Relaxed structures from a DFT study of an adlayer of hfac on Ir(111)

They can include metastable forms and reference structures, such as a clean host or a free molecule. Learned potentials proposed many of the starting structures, and made any amorphous part.

A slab (C25F30H5Ir150O10), relaxed in rev-vdW-DF2 with the first 100 atoms held:
220
Lattice="13.643 0 0 -6.8215 11.8152 0 0 0 32.5" pbc="T T F"
Ir 1.364 0.788 6
Ir 4.093 0.788 6
Ir 6.821 0.788 6
Ir 9.55 0.788 6
Ir 12.279 0.788 6
Ir 0 3.151 6
Ir 2.729 3.151 6
Ir 5.457 3.151 6
Ir 8.186 3.151 6
Ir 10.914 3.151 6
Ir -1.364 5.514 6
Ir 1.364 5.514 6
Ir 4.093 5.514 6
Ir 6.822 5.514 6
Ir 9.55 5.514 6
Ir -2.729 7.877 6
Ir 0 7.877 6
Ir 2.729 7.877 6
Ir 5.457 7.877 6
Ir 8.186 7.877 6
Ir -4.093 10.24 6
Ir -1.364 10.24 6
Ir 1.364 10.24 6
Ir 4.093 10.24 6
Ir 6.822 10.24 6
Ir 0 0 8.228
Ir 2.729 0 8.228
Ir 5.457 0 8.228
Ir 8.186 0 8.228
Ir 10.914 0 8.228
Ir -1.364 2.363 8.228
Ir 1.364 2.363 8.228
Ir 4.093 2.363 8.228
Ir 6.822 2.363 8.228
Ir 9.55 2.363 8.228
Ir -2.729 4.726 8.228
Ir 0 4.726 8.228
Ir 2.729 4.726 8.228
Ir 5.457 4.726 8.228
Ir 8.186 4.726 8.228
Ir -4.093 7.089 8.228
Ir -1.364 7.089 8.228
Ir 1.364 7.089 8.228
Ir 4.093 7.089 8.228
Ir 6.821 7.089 8.228
Ir -5.457 9.452 8.228
Ir -2.729 9.452 8.228
Ir 0 9.452 8.228
Ir 2.729 9.452 8.228
Ir 5.457 9.452 8.228
Ir 0 1.575 10.456
Ir 2.729 1.575 10.456
Ir 5.457 1.575 10.456
Ir 8.186 1.575 10.456
Ir 10.914 1.575 10.456
Ir -1.364 3.938 10.456
Ir 1.364 3.938 10.456
Ir 4.093 3.938 10.456
Ir 6.822 3.938 10.456
Ir 9.55 3.938 10.456
Ir -2.729 6.301 10.456
Ir 0 6.301 10.456
Ir 2.729 6.301 10.456
Ir 5.457 6.301 10.456
Ir 8.186 6.301 10.456
Ir -4.093 8.665 10.456
Ir -1.364 8.665 10.456
Ir 1.364 8.665 10.456
Ir 4.093 8.665 10.456
Ir 6.821 8.665 10.456
Ir -5.457 11.027 10.456
Ir -2.729 11.027 10.456
Ir 0 11.027 10.456
Ir 2.729 11.027 10.456
Ir 5.457 11.027 10.456
Ir 1.364 0.788 12.684
Ir 4.093 0.788 12.684
Ir 6.821 0.788 12.684
Ir 9.55 0.788 12.684
Ir 12.279 0.788 12.684
Ir 0 3.151 12.684
Ir 2.729 3.151 12.684
Ir 5.457 3.151 12.684
Ir 8.186 3.151 12.684
Ir 10.914 3.151 12.684
Ir -1.364 5.514 12.684
Ir 1.364 5.514 12.684
Ir 4.093 5.514 12.684
Ir 6.822 5.514 12.684
Ir 9.55 5.514 12.684
Ir -2.729 7.877 12.684
Ir 0 7.877 12.684
Ir 2.729 7.877 12.684
Ir 5.457 7.877 12.684
Ir 8.186 7.877 12.684
Ir -4.093 10.24 12.684
Ir -1.364 10.24 12.684
Ir 1.364 10.24 12.684
Ir 4.093 10.24 12.684
Ir 6.822 10.24 12.684
Ir 0.007 0.003 14.889
Ir 2.716 0.009 14.908
Ir 5.47 0.004 14.91
Ir 8.183 0.002 14.945
Ir -1.352 2.367 14.909
Ir 1.361 2.365 14.945
Ir 4.092 2.352 14.918
Ir 6.829 2.366 14.889
Ir 9.537 2.372 14.908
Ir 0.007 4.729 14.889
Ir 2.716 4.735 14.908
Ir 5.469 4.73 14.909
Ir 8.183 4.728 14.945
Ir 10.913 4.715 14.918
Ir -1.352 7.093 14.909
Ir 1.361 7.091 14.945
Ir 4.092 7.078 14.918
Ir 6.828 7.092 14.889
Ir 9.537 7.098 14.908
Ir -2.73 9.441 14.918
Ir 0.007 9.455 14.889
Ir 2.716 9.461 14.908
Ir 5.469 9.456 14.91
Ir 8.183 9.454 14.945
Ir 4.092 11.804 14.918
Ir 10.896 1.587 17.031
Ir 4.074 3.95 17.031
Ir -2.748 6.313 17.031
Ir 4.074 8.676 17.031
Ir -2.747 11.039 17.031
Ir 2.717 1.604 17.136
Ir 5.436 1.566 17.052
Ir -1.385 3.929 17.052
Ir 9.539 3.967 17.136
Ir 2.717 6.33 17.136
Ir 5.436 6.292 17.052
Ir -4.104 8.693 17.136
Ir -1.385 8.655 17.052
Ir 5.436 11.018 17.052
Ir 2.717 11.056 17.136
Ir -0.052 1.541 17.194
Ir 8.207 1.607 17.167
Ir 6.769 3.904 17.194
Ir 1.386 3.97 17.167
Ir -0.052 6.267 17.194
Ir 8.207 6.333 17.167
Ir 6.769 8.63 17.194
Ir 1.386 8.696 17.167
Ir -0.052 10.993 17.194
Ir -5.436 11.059 17.167
O 5.592 1.939 18.975
O -1.23 4.302 18.975
O 5.592 6.665 18.975
O -1.23 9.028 18.975
O 5.592 11.391 18.975
C -0.255 0.541 19.11
C 6.567 2.903 19.11
C -0.255 5.266 19.11
C 6.567 7.629 19.11
C -0.255 9.992 19.11
C 7.936 2.162 19.237
C 1.114 4.525 19.237
C 7.936 6.887 19.237
C 1.114 9.251 19.237
C -5.707 11.614 19.237
O 2.803 1.505 19.26
O 9.624 3.868 19.26
O 2.802 6.231 19.261
O -4.019 8.594 19.261
O 2.802 10.957 19.261
C 2.167 0.601 19.841
H 7.775 1.256 19.82
C 8.989 2.965 19.842
H 0.953 3.619 19.82
C 2.167 5.327 19.842
H 7.775 5.981 19.819
C 8.988 7.69 19.842
H 0.953 8.345 19.819
C 2.167 10.053 19.842
H -5.868 10.708 19.819
F 11.711 1.949 19.964
F 4.889 4.312 19.964
F -1.932 6.675 19.964
F 4.89 9.039 19.965
F -1.932 11.402 19.964
C 12.858 1.331 20.319
C 6.036 3.693 20.319
C -0.785 6.057 20.319
C 6.037 8.42 20.319
C -0.785 10.783 20.319
F 0.064 2.271 20.799
F 6.884 4.634 20.799
F 0.063 6.997 20.799
F 6.886 9.36 20.799
F 0.064 11.723 20.798
C 2.538 0.322 21.336
F 12.571 0.508 21.349
C 9.359 2.685 21.336
F 5.749 2.871 21.349
C 2.537 5.048 21.336
F -1.072 5.234 21.349
C 9.359 7.411 21.336
F 5.75 7.597 21.349
C 2.537 9.774 21.336
F -1.072 9.96 21.349
F 9.637 1.367 21.468
F 2.815 3.73 21.468
F 9.638 6.093 21.468
F 2.816 8.456 21.468
F -4.005 10.819 21.468
F 3.584 1.042 21.739
F 10.405 3.406 21.739
F 3.584 5.768 21.739
F -3.238 8.132 21.739
F 3.583 10.495 21.739
F 1.501 0.587 22.154
F 8.322 2.951 22.154
F 1.501 5.313 22.154
F 8.322 7.676 22.154
F 1.5 10.039 22.154

A slab (C25F30H5Ir150O10), relaxed in rev-vdW-DF2 with the first 100 atoms held:
220
Lattice="13.643 0 0 -6.8215 11.8152 0 0 0 32.5" pbc="T T F"
Ir 1.364 0.788 6
Ir 4.093 0.788 6
Ir 6.821 0.788 6
Ir 9.55 0.788 6
Ir 12.279 0.788 6
Ir 0 3.151 6
Ir 2.729 3.151 6
Ir 5.457 3.151 6
Ir 8.186 3.151 6
Ir 10.914 3.151 6
Ir -1.364 5.514 6
Ir 1.364 5.514 6
Ir 4.093 5.514 6
Ir 6.822 5.514 6
Ir 9.55 5.514 6
Ir -2.729 7.877 6
Ir 0 7.877 6
Ir 2.729 7.877 6
Ir 5.457 7.877 6
Ir 8.186 7.877 6
Ir -4.093 10.24 6
Ir -1.364 10.24 6
Ir 1.364 10.24 6
Ir 4.093 10.24 6
Ir 6.822 10.24 6
Ir 0 0 8.228
Ir 2.729 0 8.228
Ir 5.457 0 8.228
Ir 8.186 0 8.228
Ir 10.914 0 8.228
Ir -1.364 2.363 8.228
Ir 1.364 2.363 8.228
Ir 4.093 2.363 8.228
Ir 6.822 2.363 8.228
Ir 9.55 2.363 8.228
Ir -2.729 4.726 8.228
Ir 0 4.726 8.228
Ir 2.729 4.726 8.228
Ir 5.457 4.726 8.228
Ir 8.186 4.726 8.228
Ir -4.093 7.089 8.228
Ir -1.364 7.089 8.228
Ir 1.364 7.089 8.228
Ir 4.093 7.089 8.228
Ir 6.821 7.089 8.228
Ir -5.457 9.452 8.228
Ir -2.729 9.452 8.228
Ir 0 9.452 8.228
Ir 2.729 9.452 8.228
Ir 5.457 9.452 8.228
Ir 0 1.575 10.456
Ir 2.729 1.575 10.456
Ir 5.457 1.575 10.456
Ir 8.186 1.575 10.456
Ir 10.914 1.575 10.456
Ir -1.364 3.938 10.456
Ir 1.364 3.938 10.456
Ir 4.093 3.938 10.456
Ir 6.822 3.938 10.456
Ir 9.55 3.938 10.456
Ir -2.729 6.301 10.456
Ir 0 6.301 10.456
Ir 2.729 6.301 10.456
Ir 5.457 6.301 10.456
Ir 8.186 6.301 10.456
Ir -4.093 8.665 10.456
Ir -1.364 8.665 10.456
Ir 1.364 8.665 10.456
Ir 4.093 8.665 10.456
Ir 6.821 8.665 10.456
Ir -5.457 11.027 10.456
Ir -2.729 11.027 10.456
Ir 0 11.027 10.456
Ir 2.729 11.027 10.456
Ir 5.457 11.027 10.456
Ir 1.364 0.788 12.684
Ir 4.093 0.788 12.684
Ir 6.821 0.788 12.684
Ir 9.55 0.788 12.684
Ir 12.279 0.788 12.684
Ir 0 3.151 12.684
Ir 2.729 3.151 12.684
Ir 5.457 3.151 12.684
Ir 8.186 3.151 12.684
Ir 10.914 3.151 12.684
Ir -1.364 5.514 12.684
Ir 1.364 5.514 12.684
Ir 4.093 5.514 12.684
Ir 6.822 5.514 12.684
Ir 9.55 5.514 12.684
Ir -2.729 7.877 12.684
Ir 0 7.877 12.684
Ir 2.729 7.877 12.684
Ir 5.457 7.877 12.684
Ir 8.186 7.877 12.684
Ir -4.093 10.24 12.684
Ir -1.364 10.24 12.684
Ir 1.364 10.24 12.684
Ir 4.093 10.24 12.684
Ir 6.822 10.24 12.684
Ir 0.009 0.004 14.907
Ir 2.717 0 14.922
Ir 5.473 0.002 14.916
Ir -1.361 2.368 14.909
Ir 1.375 2.362 14.934
Ir 4.101 2.351 14.911
Ir 6.831 2.366 14.892
Ir 9.535 2.373 14.9
Ir 0.007 4.732 14.888
Ir 2.721 4.732 14.896
Ir 5.472 4.736 14.914
Ir 8.182 4.726 14.937
Ir 10.91 4.72 14.908
Ir -1.35 7.091 14.907
Ir 1.363 7.084 14.949
Ir 4.089 7.072 14.924
Ir 6.828 7.093 14.894
Ir 9.535 7.099 14.905
Ir -2.733 9.442 14.917
Ir 5.47 9.443 14.883
Ir 0.008 9.453 14.887
Ir 2.719 9.455 14.904
Ir 1.363 11.81 14.946
Ir 4.077 11.802 14.909
Ir -5.457 9.462 14.955
Ir 10.906 1.554 17.036
Ir -1.408 3.94 17.047
Ir 4.082 3.951 17.028
Ir -2.749 6.313 17.026
Ir -1.391 8.651 17.04
Ir 4.087 8.691 17.036
Ir -2.742 11.029 17.036
Ir 5.445 11.013 17.046
Ir -0.025 1.596 17.078
Ir 2.733 1.599 17.134
Ir 5.443 1.57 17.063
Ir 1.389 3.968 17.141
Ir 9.539 3.963 17.119
Ir 2.717 6.319 17.147
Ir 5.428 6.304 17.072
Ir 8.19 6.331 17.138
Ir 1.383 8.683 17.143
Ir 8.209 1.594 17.153
Ir 6.782 3.916 17.192
Ir -0.048 6.252 17.214
Ir -4.106 8.701 17.15
Ir 6.772 8.68 17.213
Ir -0.042 10.991 17.191
Ir 2.741 11.05 17.156
Ir -5.484 11.07 17.271
O 5.596 2.011 18.985
O -1.261 4.295 18.982
O 5.523 6.816 18.988
O -1.258 9.051 18.954
O -0.223 1.551 19.129
C 6.619 2.923 19.108
C -0.237 5.207 19.121
C 6.58 7.684 19.109
C -0.244 9.968 19.099
O 2.927 1.491 19.237
C 7.955 2.122 19.226
O 9.653 3.816 19.211
C 1.095 4.395 19.227
C 7.898 6.846 19.187
C 1.091 9.177 19.202
O 2.806 6.082 19.275
O -3.971 8.459 19.28
O 2.811 10.856 19.296
C -5.515 11.509 19.424
H 7.67 5.938 19.738
C 0.16 0.564 19.806
H 7.761 1.225 19.811
C 9.047 2.888 19.794
H 0.883 3.483 19.805
C 2.173 5.163 19.835
C 9.003 7.548 19.812
H 0.894 8.265 19.765
C 2.161 9.933 19.829
C 2.417 0.573 19.904
H -5.518 10.604 20.029
F -1.826 11.441 19.972
F 5.113 4.442 20.111
F -1.68 6.814 20.087
F 5.353 9.486 20.099
C -0.729 10.739 20.332
C 6.21 3.711 20.362
C -0.647 6.008 20.37
C 6.245 8.503 20.368
F 11.702 0.295 20.753
F 7.166 4.558 20.823
F 0.358 6.79 20.863
F 7.349 9.101 20.899
F 0.18 11.598 20.858
C 12.985 0.482 21.115
C 9.542 2.589 21.243
F 9.895 5.872 21.22
F 3.078 8.283 21.212
F 3.043 3.545 21.315
C 2.564 4.812 21.306
C 9.379 7.121 21.268
F 5.728 7.733 21.337
C 2.522 9.515 21.283
F -1.097 9.91 21.329
C 2.84 0.463 21.406
F 5.943 2.872 21.387
F 10.825 2.935 21.37
F -1.022 5.189 21.373
F 9.401 1.269 21.5
F 3.981 1.08 21.687
F -0.579 1.65 21.782
F 3.48 5.64 21.805
F -3.386 7.957 21.826
F -3.897 10.98 21.762
F 3.368 10.346 21.887
F 6.527 11.31 21.943
F 1.414 9.412 22.044
F 1.492 4.818 22.12
F 8.291 7.047 22.062
F 1.878 1.04 22.168
F 8.836 3.251 22.179

A slab (C30F36H6Ir150O12), relaxed in rev-vdW-DF2 with the first 100 atoms held:
234
Lattice="13.643 0 0 -6.8215 11.8152 0 0 0 32.5" pbc="T T F"
Ir 1.364 0.788 6
Ir 4.093 0.788 6
Ir 6.821 0.788 6
Ir 9.55 0.788 6
Ir 12.279 0.788 6
Ir 0 3.151 6
Ir 2.729 3.151 6
Ir 5.457 3.151 6
Ir 8.186 3.151 6
Ir 10.914 3.151 6
Ir -1.364 5.514 6
Ir 1.364 5.514 6
Ir 4.093 5.514 6
Ir 6.822 5.514 6
Ir 9.55 5.514 6
Ir -2.729 7.877 6
Ir 0 7.877 6
Ir 2.729 7.877 6
Ir 5.457 7.877 6
Ir 8.186 7.877 6
Ir -4.093 10.24 6
Ir -1.364 10.24 6
Ir 1.364 10.24 6
Ir 4.093 10.24 6
Ir 6.822 10.24 6
Ir 0 0 8.228
Ir 2.729 0 8.228
Ir 5.457 0 8.228
Ir 8.186 0 8.228
Ir 10.914 0 8.228
Ir -1.364 2.363 8.228
Ir 1.364 2.363 8.228
Ir 4.093 2.363 8.228
Ir 6.822 2.363 8.228
Ir 9.55 2.363 8.228
Ir -2.729 4.726 8.228
Ir 0 4.726 8.228
Ir 2.729 4.726 8.228
Ir 5.457 4.726 8.228
Ir 8.186 4.726 8.228
Ir -4.093 7.089 8.228
Ir -1.364 7.089 8.228
Ir 1.364 7.089 8.228
Ir 4.093 7.089 8.228
Ir 6.821 7.089 8.228
Ir -5.457 9.452 8.228
Ir -2.729 9.452 8.228
Ir 0 9.452 8.228
Ir 2.729 9.452 8.228
Ir 5.457 9.452 8.228
Ir 0 1.575 10.456
Ir 2.729 1.575 10.456
Ir 5.457 1.575 10.456
Ir 8.186 1.575 10.456
Ir 10.914 1.575 10.456
Ir -1.364 3.938 10.456
Ir 1.364 3.938 10.456
Ir 4.093 3.938 10.456
Ir 6.822 3.938 10.456
Ir 9.55 3.938 10.456
Ir -2.729 6.301 10.456
Ir 0 6.301 10.456
Ir 2.729 6.301 10.456
Ir 5.457 6.301 10.456
Ir 8.186 6.301 10.456
Ir -4.093 8.665 10.456
Ir -1.364 8.665 10.456
Ir 1.364 8.665 10.456
Ir 4.093 8.665 10.456
Ir 6.821 8.665 10.456
Ir -5.457 11.027 10.456
Ir -2.729 11.027 10.456
Ir 0 11.027 10.456
Ir 2.729 11.027 10.456
Ir 5.457 11.027 10.456
Ir 1.364 0.788 12.684
Ir 4.093 0.788 12.684
Ir 6.821 0.788 12.684
Ir 9.55 0.788 12.684
Ir 12.279 0.788 12.684
Ir 0 3.151 12.684
Ir 2.729 3.151 12.684
Ir 5.457 3.151 12.684
Ir 8.186 3.151 12.684
Ir 10.914 3.151 12.684
Ir -1.364 5.514 12.684
Ir 1.364 5.514 12.684
Ir 4.093 5.514 12.684
Ir 6.822 5.514 12.684
Ir 9.55 5.514 12.684
Ir -2.729 7.877 12.684
Ir 0 7.877 12.684
Ir 2.729 7.877 12.684
Ir 5.457 7.877 12.684
Ir 8.186 7.877 12.684
Ir -4.093 10.24 12.684
Ir -1.364 10.24 12.684
Ir 1.364 10.24 12.684
Ir 4.093 10.24 12.684
Ir 6.822 10.24 12.684
Ir 9.584 2.341 14.907
Ir 1.369 2.359 14.912
Ir 4.089 2.381 14.89
Ir 6.829 2.354 14.882
Ir -2.725 4.741 14.902
Ir -0.019 4.739 14.93
Ir 2.727 4.742 14.916
Ir 5.464 4.74 14.882
Ir 8.2 4.739 14.87
Ir 1.348 7.104 14.899
Ir 4.089 7.09 14.926
Ir 6.828 7.068 14.922
Ir -2.733 9.447 14.948
Ir 5.444 9.445 14.883
Ir -5.451 9.452 14.878
Ir -0.011 9.453 14.928
Ir -4.1 11.811 14.888
Ir -1.368 11.796 14.887
Ir 1.37 11.803 14.873
Ir 4.093 11.809 14.9
Ir 0.012 0.019 14.952
Ir -1.356 2.363 14.983
Ir -4.088 7.101 14.951
Ir -1.362 7.084 14.961
Ir 2.731 9.452 14.954
Ir 5.452 1.606 17.009
Ir 2.765 1.653 17.047
Ir 6.851 3.941 17.019
Ir 9.504 3.916 17.03
Ir 2.726 6.283 17.049
Ir 6.795 8.66 17.012
Ir 5.432 11.017 17.047
Ir 8.174 1.567 17.103
Ir 1.342 3.935 17.055
Ir -1.385 3.975 17.129
Ir 4.127 3.972 17.086
Ir 8.18 6.278 17.147
Ir -4.099 8.693 17.082
Ir -1.38 8.664 17.137
Ir 1.343 8.693 17.122
Ir 4.108 8.66 17.13
Ir -0.056 11.045 17.052
Ir 0.01 1.597 17.193
Ir 10.909 1.557 17.173
Ir -2.764 6.277 17.205
Ir 5.479 6.309 17.202
Ir -5.516 11.02 17.195
Ir 2.726 11.045 17.153
Ir -2.748 11.092 17.165
Ir 0.066 6.304 17.261
O 3.443 1.43 18.935
C 7.884 0.688 19.014
O 2.391 6.257 19.017
O -0.059 11.707 18.956
C 3.406 0.062 19.112
O 4.437 4.011 19.136
C 1.098 6.718 19.144
O -4.4 9.027 19.053
C -4.838 11.43 19.15
O -1.828 3.955 19.17
C 1.151 8.291 19.206
O 4.203 8.439 19.249
O -1.18 8.689 19.242
C -5.23 10.069 19.202
C 2.273 11.539 19.177
O 0.651 2.318 19.265
C -2.923 6.11 19.35
C 5.291 6.263 19.331
O 11.022 1.102 19.395
O 8.343 6.397 19.38
H 1.317 0.297 19.677
F 6.595 2.553 19.689
H 6.33 6.356 19.725
H -2.142 6.795 19.725
F 6.111 10.554 19.741
H 1.896 10.658 19.696
C -2.502 4.754 19.835
H 2.041 8.585 19.775
C -0.078 8.755 19.827
C 10.212 0.299 19.896
C 4.866 4.912 19.859
C 4.623 7.48 19.913
C 7.659 1.794 20.049
C 9.424 6.545 19.962
F 8.723 2.631 20.117
F 6.881 8.516 20.082
C 7.206 9.832 20.112
F 0.256 4.766 20.178
C 0.585 6.039 20.425
F 2.49 3.753 20.52
F -2.28 10.301 20.455
C -2.786 11.532 20.476
C 0.683 2.194 20.579
H 12.58 1.161 20.85
F 4.965 0.591 20.864
F -0.535 6.62 20.942
F 7.42 1.336 21.287
C 1.806 2.928 21.322
F 10.976 2.888 21.251
C 10.874 4.204 21.274
C 5.158 4.436 21.331
C -0.048 9.181 21.349
C -0.2 1.539 21.377
F 1.5 6.07 21.399
C 9.4 7.168 21.426
F -4.285 8.504 21.443
F 7.448 10.164 21.384
F -3.741 11.5 21.441
C 3.469 11.739 21.433
F 4.996 3.131 21.477
C 4.644 7.786 21.458
F 0.094 10.513 21.457
F 6.448 4.736 21.623
F 9.623 4.517 21.687
F 4.822 9.095 21.653
F 2.742 10.627 21.665
F 2.682 2.072 21.879
F 1.025 8.617 21.944
F 4.714 11.495 21.854
F 3.484 7.445 22.031
F -1.134 8.807 22.03
F 8.326 6.715 22.087
F -3.123 6.835 22.09
F 5.659 7.159 22.068
F 9.776 0.901 22.187
F -1.875 4.678 22.153
F 4.342 5.04 22.212
F 1.298 3.658 22.353
C -0.353 1.567 22.861
F 1.475 0.016 23.327
O 12.266 1.975 23.369
C 0.671 0.943 23.881
F 1.442 1.89 24.457
F -0.029 0.334 24.86

A slab (C30F36H6Ir150O12), relaxed in rev-vdW-DF2 with the first 100 atoms held:
234
Lattice="13.643 0 0 -6.8215 11.8152 0 0 0 32.5" pbc="T T F"
Ir 1.364 0.788 6
Ir 4.093 0.788 6
Ir 6.821 0.788 6
Ir 9.55 0.788 6
Ir 12.279 0.788 6
Ir 0 3.151 6
Ir 2.729 3.151 6
Ir 5.457 3.151 6
Ir 8.186 3.151 6
Ir 10.914 3.151 6
Ir -1.364 5.514 6
Ir 1.364 5.514 6
Ir 4.093 5.514 6
Ir 6.822 5.514 6
Ir 9.55 5.514 6
Ir -2.729 7.877 6
Ir 0 7.877 6
Ir 2.729 7.877 6
Ir 5.457 7.877 6
Ir 8.186 7.877 6
Ir -4.093 10.24 6
Ir -1.364 10.24 6
Ir 1.364 10.24 6
Ir 4.093 10.24 6
Ir 6.822 10.24 6
Ir 0 0 8.228
Ir 2.729 0 8.228
Ir 5.457 0 8.228
Ir 8.186 0 8.228
Ir 10.914 0 8.228
Ir -1.364 2.363 8.228
Ir 1.364 2.363 8.228
Ir 4.093 2.363 8.228
Ir 6.822 2.363 8.228
Ir 9.55 2.363 8.228
Ir -2.729 4.726 8.228
Ir 0 4.726 8.228
Ir 2.729 4.726 8.228
Ir 5.457 4.726 8.228
Ir 8.186 4.726 8.228
Ir -4.093 7.089 8.228
Ir -1.364 7.089 8.228
Ir 1.364 7.089 8.228
Ir 4.093 7.089 8.228
Ir 6.821 7.089 8.228
Ir -5.457 9.452 8.228
Ir -2.729 9.452 8.228
Ir 0 9.452 8.228
Ir 2.729 9.452 8.228
Ir 5.457 9.452 8.228
Ir 0 1.575 10.456
Ir 2.729 1.575 10.456
Ir 5.457 1.575 10.456
Ir 8.186 1.575 10.456
Ir 10.914 1.575 10.456
Ir -1.364 3.938 10.456
Ir 1.364 3.938 10.456
Ir 4.093 3.938 10.456
Ir 6.822 3.938 10.456
Ir 9.55 3.938 10.456
Ir -2.729 6.301 10.456
Ir 0 6.301 10.456
Ir 2.729 6.301 10.456
Ir 5.457 6.301 10.456
Ir 8.186 6.301 10.456
Ir -4.093 8.665 10.456
Ir -1.364 8.665 10.456
Ir 1.364 8.665 10.456
Ir 4.093 8.665 10.456
Ir 6.821 8.665 10.456
Ir -5.457 11.027 10.456
Ir -2.729 11.027 10.456
Ir 0 11.027 10.456
Ir 2.729 11.027 10.456
Ir 5.457 11.027 10.456
Ir 1.364 0.788 12.684
Ir 4.093 0.788 12.684
Ir 6.821 0.788 12.684
Ir 9.55 0.788 12.684
Ir 12.279 0.788 12.684
Ir 0 3.151 12.684
Ir 2.729 3.151 12.684
Ir 5.457 3.151 12.684
Ir 8.186 3.151 12.684
Ir 10.914 3.151 12.684
Ir -1.364 5.514 12.684
Ir 1.364 5.514 12.684
Ir 4.093 5.514 12.684
Ir 6.822 5.514 12.684
Ir 9.55 5.514 12.684
Ir -2.729 7.877 12.684
Ir 0 7.877 12.684
Ir 2.729 7.877 12.684
Ir 5.457 7.877 12.684
Ir 8.186 7.877 12.684
Ir -4.093 10.24 12.684
Ir -1.364 10.24 12.684
Ir 1.364 10.24 12.684
Ir 4.093 10.24 12.684
Ir 6.822 10.24 12.684
Ir 10.911 0.006 14.896
Ir -1.371 2.377 14.941
Ir 1.369 2.375 14.93
Ir 4.086 2.387 14.887
Ir 6.826 2.351 14.879
Ir 9.572 2.358 14.877
Ir -2.728 4.732 14.948
Ir 2.719 4.737 14.945
Ir 5.459 4.736 14.879
Ir 8.211 4.735 14.885
Ir 1.345 7.093 14.915
Ir 4.075 7.081 14.925
Ir 6.825 7.07 14.911
Ir -5.447 9.446 14.875
Ir -2.734 9.447 14.947
Ir -0.013 9.438 14.901
Ir 2.72 9.445 14.949
Ir 5.437 9.442 14.879
Ir -6.808 11.811 14.892
Ir -4.091 11.811 14.879
Ir -1.369 11.804 14.88
Ir 1.383 11.802 14.9
Ir 0.001 4.731 14.998
Ir -4.082 7.1 14.954
Ir -1.364 7.077 14.984
Ir 2.78 1.617 17.031
Ir 5.48 1.59 17.023
Ir 6.818 3.941 16.996
Ir 6.787 8.665 16.995
Ir 5.454 11.035 17.022
Ir -0.012 11.061 17.041
Ir -0.027 1.554 17.056
Ir 8.205 1.594 17.09
Ir 9.501 3.925 17.063
Ir 4.142 3.965 17.108
Ir 2.703 6.285 17.087
Ir 8.166 6.3 17.113
Ir -4.096 8.692 17.098
Ir -1.386 8.693 17.149
Ir 1.305 8.711 17.144
Ir 4.101 8.658 17.099
Ir -5.49 11.024 17.146
Ir 2.717 11.017 17.129
Ir 10.92 1.518 17.209
Ir -1.384 3.94 17.152
Ir 1.354 3.88 17.197
Ir -2.754 6.283 17.218
Ir 5.453 6.317 17.165
Ir -2.692 11.084 17.199
Ir 0.041 6.324 17.288
O 3.455 1.423 18.925
C 8.845 2.152 19.048
O 9.049 3.515 19.022
C 3.415 0.051 19.113
O 2.336 6.366 19.067
O -4.462 9.02 19.091
C -4.831 11.442 19.097
O 1.958 3.721 19.216
O -1.736 3.978 19.214
O 8.257 6.396 19.201
C 1.033 6.804 19.193
C 1.038 8.384 19.238
O 4.097 8.461 19.174
C -5.259 10.096 19.158
O 2.946 10.924 19.237
C 10.224 1.451 19.262
O 4.608 4.022 19.253
C 5.252 6.352 19.297
O -1.288 8.89 19.255
H 0.062 2.023 19.419
C -3.013 6.035 19.351
H 1.335 0.36 19.578
H 6.257 6.67 19.644
F 6.11 10.755 19.637
F 6.536 2.319 19.669
F 6.636 8.659 19.727
H -2.338 6.803 19.773
C 4.396 7.459 19.847
H 1.921 8.73 19.784
C 10.088 0.13 19.879
F 7.51 0.398 19.903
H 10.866 2.08 19.885
C -2.456 4.739 19.877
C 5.114 4.975 19.852
C 9.277 6.38 19.903
C -0.197 8.868 19.861
C 7.711 1.736 19.998
C 7.112 9.902 19.961
C 1.656 3.028 20.264
C 0.648 2.111 20.353
F 0.192 4.923 20.477
C 0.494 6.221 20.513
C -2.905 11.596 20.535
F 7.231 4.51 20.687
F -2.679 10.298 20.746
F 4.985 0.52 20.849
F -0.676 6.819 20.881
O 12.535 0.89 21.076
C 5.955 4.646 21.14
F 7.947 2.009 21.295
F 3.101 4.582 21.335
F 7.344 10.055 21.27
F 2.932 0.106 21.424
C -0.04 1.397 21.395
C 11.098 4.322 21.387
C 9.057 6.912 21.375
F 7.931 7.622 21.446
C 4.164 7.737 21.382
C -0.234 9.278 21.402
C 3.322 11.719 21.443
C 2.418 3.445 21.536
F 1.349 6.41 21.525
F 3.198 8.648 21.506
F -0.238 10.607 21.516
F -1.631 3.398 21.668
F 9.891 3.794 21.653
F -3.555 7.706 21.701
F 5.593 3.537 21.763
F 4.284 10.861 21.792
F 2.152 11.168 21.824
F 3.289 2.52 21.949
F 5.298 8.251 21.906
F 5.991 5.649 22.029
F 0.85 8.818 22.04
F 10.274 1.05 22.122
F 3.812 6.685 22.113
F -1.303 8.806 22.056
F -2.316 5.367 22.2
F 8.931 5.949 22.299
F 1.55 3.694 22.547
C 0.281 1.182 22.929
F 1.572 1.181 23.29
F 6.589 11.807 23.3
F -0.357 2.136 23.65
